Relaxed structures: P63/mmc Mg(0001) on F-43m CdTe(110)

15 cells of Mg(0001) on 4 of CdTe(110), with [11-20] along [1-10]; the film is strained by −2.1% and −4.0% in the plane and +1.5% along its normal. The learned potential PET-MAD placed the film on the substrate, for up to three pairs of terminations. DFT then relaxed up to 6 Å on each side of the interface, with the rest of the substrate held and the rest of the film rigid, and the same atoms of each slab alone.

The interface (Cd40Mg75Te40), relaxed in r2SCAN+rVV10:
155
Lattice="-9.2304 0 0 -4.6152 -13.0538 0 0 0 48" pbc="T T F"
Te -9.233 -8.013 6.982
Te -4.618 -8.013 6.982
Te -9.233 -1.486 6.982
Te -4.618 -1.486 6.982
Cd -11.542 -9.321 7.788
Cd -6.927 -9.321 7.788
Cd -6.927 -2.794 7.788
Cd -2.311 -2.794 7.788
Cd -9.232 -6.595 9.402
Cd -4.616 -6.595 9.402
Cd -9.232 -0.068 9.402
Cd -4.616 -0.068 9.402
Te -11.541 -11.475 9.53
Te -6.926 -11.475 9.53
Te -6.926 -4.948 9.53
Te -2.31 -4.948 9.53
Cd -11.538 -9.79 11.793
Cd -6.923 -9.79 11.793
Te -9.23 -8.159 11.793
Te -4.615 -8.159 11.793
Cd -6.923 -3.264 11.793
Cd -2.308 -3.264 11.793
Te -9.23 -1.632 11.793
Te -4.615 -1.632 11.793
Te -11.538 -11.422 14.1
Te -6.923 -11.422 14.1
Cd -9.23 -6.527 14.1
Cd -4.615 -6.527 14.1
Te -6.923 -4.895 14.1
Te -2.308 -4.895 14.1
Cd -4.615 0 14.1
Cd 0 0 14.1
Cd -11.538 -9.79 16.408
Cd -6.923 -9.79 16.408
Te -9.23 -8.159 16.408
Te -4.615 -8.159 16.408
Cd -6.923 -3.264 16.408
Cd -2.308 -3.264 16.408
Te -9.23 -1.632 16.408
Te -4.615 -1.632 16.408
Te -11.538 -11.422 18.715
Te -6.923 -11.422 18.715
Cd -9.23 -6.527 18.715
Cd -4.615 -6.527 18.715
Te -6.923 -4.895 18.715
Te -2.308 -4.895 18.715
Cd -4.615 0 18.715
Cd 0 0 18.715
Cd -11.538 -9.79 21.023
Cd -6.923 -9.79 21.023
Te -9.23 -8.159 21.023
Te -4.615 -8.159 21.023
Cd -6.923 -3.264 21.023
Cd -2.308 -3.264 21.023
Te -9.23 -1.632 21.023
Te -4.615 -1.632 21.023
Te -11.538 -11.422 23.331
Te -6.923 -11.422 23.331
Cd -9.23 -6.527 23.331
Cd -4.615 -6.527 23.331
Te -6.923 -4.895 23.331
Te -2.308 -4.895 23.331
Cd -4.615 0 23.331
Cd 0 0 23.331
Cd -11.521 -9.753 25.567
Cd -6.9 -9.749 25.568
Te -9.214 -8.178 25.62
Te -4.594 -8.15 25.589
Cd -2.348 -3.239 25.636
Te -9.218 -1.679 25.613
Cd -6.868 -3.26 25.655
Te -4.612 -1.526 25.774
Te -11.779 -11.328 27.893
Te -6.698 -11.317 27.907
Te -6.97 -5.084 27.856
Te -2.2 -5.037 27.853
Cd -9.241 -12.968 28.175
Cd -9.225 -7.138 28.223
Cd -4.585 -7.037 28.168
Cd -9.248 -0.541 28.178
Mg -9.232 -4.034 29.819
Mg -12.293 -9.232 30.025
Mg -6.186 -9.225 30.033
Mg -6.135 -4.002 30.397
Mg -3.119 -4.009 30.399
Mg -4.627 -11.849 30.521
Mg -9.235 -9.184 30.457
Mg -10.752 -11.879 30.581
Mg -7.73 -11.874 30.593
Mg -10.813 -6.662 30.649
Mg -7.722 -1.464 30.598
Mg -1.521 -1.456 30.611
Mg -4.62 -1.446 30.611
Mg -7.667 -6.664 30.668
Mg -4.623 -6.746 30.906
Mg -4.614 -9.911 32.845
Mg -10.783 -9.97 33.016
Mg -7.676 -9.969 33.016
Mg -10.747 -4.736 32.997
Mg -7.708 -4.738 33.011
Mg -12.32 -12.599 33.123
Mg -6.143 -12.598 33.121
Mg -4.613 -4.75 33.125
Mg -9.226 -12.608 33.2
Mg -9.232 -7.38 33.224
Mg -9.227 -2.166 33.182
Mg -6.158 -2.168 33.163
Mg -3.069 -2.17 33.165
Mg -6.186 -7.384 33.269
Mg -3.042 -7.385 33.266
Mg -10.772 -11.773 35.754
Mg -7.695 -11.773 35.754
Mg -4.618 -11.773 35.754
Mg -12.31 -9.162 35.754
Mg -9.233 -9.162 35.754
Mg -6.157 -9.162 35.754
Mg -10.772 -6.551 35.754
Mg -7.695 -6.551 35.754
Mg -4.618 -6.551 35.754
Mg -9.233 -3.94 35.754
Mg -6.157 -3.94 35.754
Mg -3.08 -3.94 35.754
Mg -7.695 -1.329 35.754
Mg -4.618 -1.329 35.754
Mg -1.541 -1.329 35.754
Mg -12.31 -12.615 38.382
Mg -9.234 -12.615 38.382
Mg -6.157 -12.615 38.382
Mg -10.772 -10.004 38.382
Mg -7.695 -10.004 38.382
Mg -4.618 -10.004 38.382
Mg -9.234 -7.394 38.382
Mg -6.157 -7.394 38.382
Mg -3.08 -7.394 38.382
Mg -10.772 -4.783 38.382
Mg -7.695 -4.783 38.382
Mg -4.619 -4.783 38.382
Mg -9.234 -2.172 38.382
Mg -6.157 -2.172 38.382
Mg -3.08 -2.172 38.382
Mg -10.773 -11.773 41.035
Mg -7.696 -11.773 41.035
Mg -4.62 -11.773 41.035
Mg -12.312 -9.162 41.035
Mg -9.235 -9.162 41.035
Mg -6.158 -9.162 41.035
Mg -10.773 -6.552 41.035
Mg -7.696 -6.552 41.035
Mg -4.62 -6.552 41.035
Mg -9.235 -3.941 41.035
Mg -6.158 -3.941 41.035
Mg -3.081 -3.941 41.035
Mg -7.696 -1.33 41.035
Mg -4.62 -1.33 41.035
Mg -1.543 -1.33 41.035

The strained slab of P63/mmc Mg(0001) alone (Mg75), relaxed in r2SCAN+rVV10:
75
Lattice="-9.2304 0 0 -4.6152 -13.0538 0 0 0 24" pbc="T T F"
Mg -10.769 -11.75 6.725
Mg -7.691 -11.75 6.724
Mg -4.615 -11.751 6.726
Mg -12.307 -9.141 6.723
Mg -9.23 -9.141 6.72
Mg -6.153 -9.141 6.723
Mg -10.769 -6.532 6.732
Mg -7.691 -6.532 6.732
Mg -4.615 -6.532 6.743
Mg -9.23 -3.918 6.728
Mg -6.154 -3.918 6.723
Mg -3.076 -3.918 6.722
Mg -7.692 -1.308 6.725
Mg -4.615 -1.307 6.725
Mg -1.538 -1.308 6.725
Mg -12.305 -12.57 9.378
Mg -9.228 -12.57 9.377
Mg -6.152 -12.57 9.379
Mg -10.766 -9.96 9.377
Mg -7.691 -9.96 9.377
Mg -4.613 -9.96 9.377
Mg -3.075 -7.35 9.38
Mg -9.228 -7.35 9.381
Mg -6.151 -7.35 9.381
Mg -10.767 -4.738 9.378
Mg -7.689 -4.738 9.377
Mg -4.613 -4.737 9.377
Mg -9.229 -2.126 9.377
Mg -6.152 -2.127 9.377
Mg -3.074 -2.127 9.377
Mg -10.765 -11.745 11.999
Mg -7.689 -11.745 11.999
Mg -4.612 -11.745 11.999
Mg -12.304 -9.134 11.999
Mg -9.227 -9.134 11.999
Mg -6.15 -9.134 11.999
Mg -10.765 -6.523 11.999
Mg -7.689 -6.523 11.999
Mg -4.612 -6.523 11.999
Mg -9.227 -3.913 11.999
Mg -6.15 -3.913 11.999
Mg -3.073 -3.913 11.999
Mg -7.689 -1.302 11.999
Mg -4.612 -1.302 11.999
Mg -1.535 -1.302 11.999
Mg -12.304 -12.588 14.627
Mg -9.227 -12.588 14.627
Mg -6.15 -12.588 14.627
Mg -10.766 -9.977 14.627
Mg -7.689 -9.977 14.627
Mg -4.612 -9.977 14.627
Mg -9.227 -7.366 14.627
Mg -6.151 -7.366 14.627
Mg -3.074 -7.366 14.627
Mg -10.766 -4.755 14.627
Mg -7.689 -4.755 14.627
Mg -4.612 -4.755 14.627
Mg -9.227 -2.144 14.627
Mg -6.151 -2.144 14.627
Mg -3.074 -2.144 14.627
Mg -10.767 -11.746 17.28
Mg -7.69 -11.746 17.28
Mg -4.613 -11.746 17.28
Mg -12.305 -9.135 17.28
Mg -9.228 -9.135 17.28
Mg -6.152 -9.135 17.28
Mg -10.767 -6.524 17.28
Mg -7.69 -6.524 17.28
Mg -4.613 -6.524 17.28
Mg -9.228 -3.913 17.28
Mg -6.152 -3.913 17.28
Mg -3.075 -3.913 17.28
Mg -7.69 -1.302 17.28
Mg -4.613 -1.302 17.28
Mg -1.536 -1.302 17.28
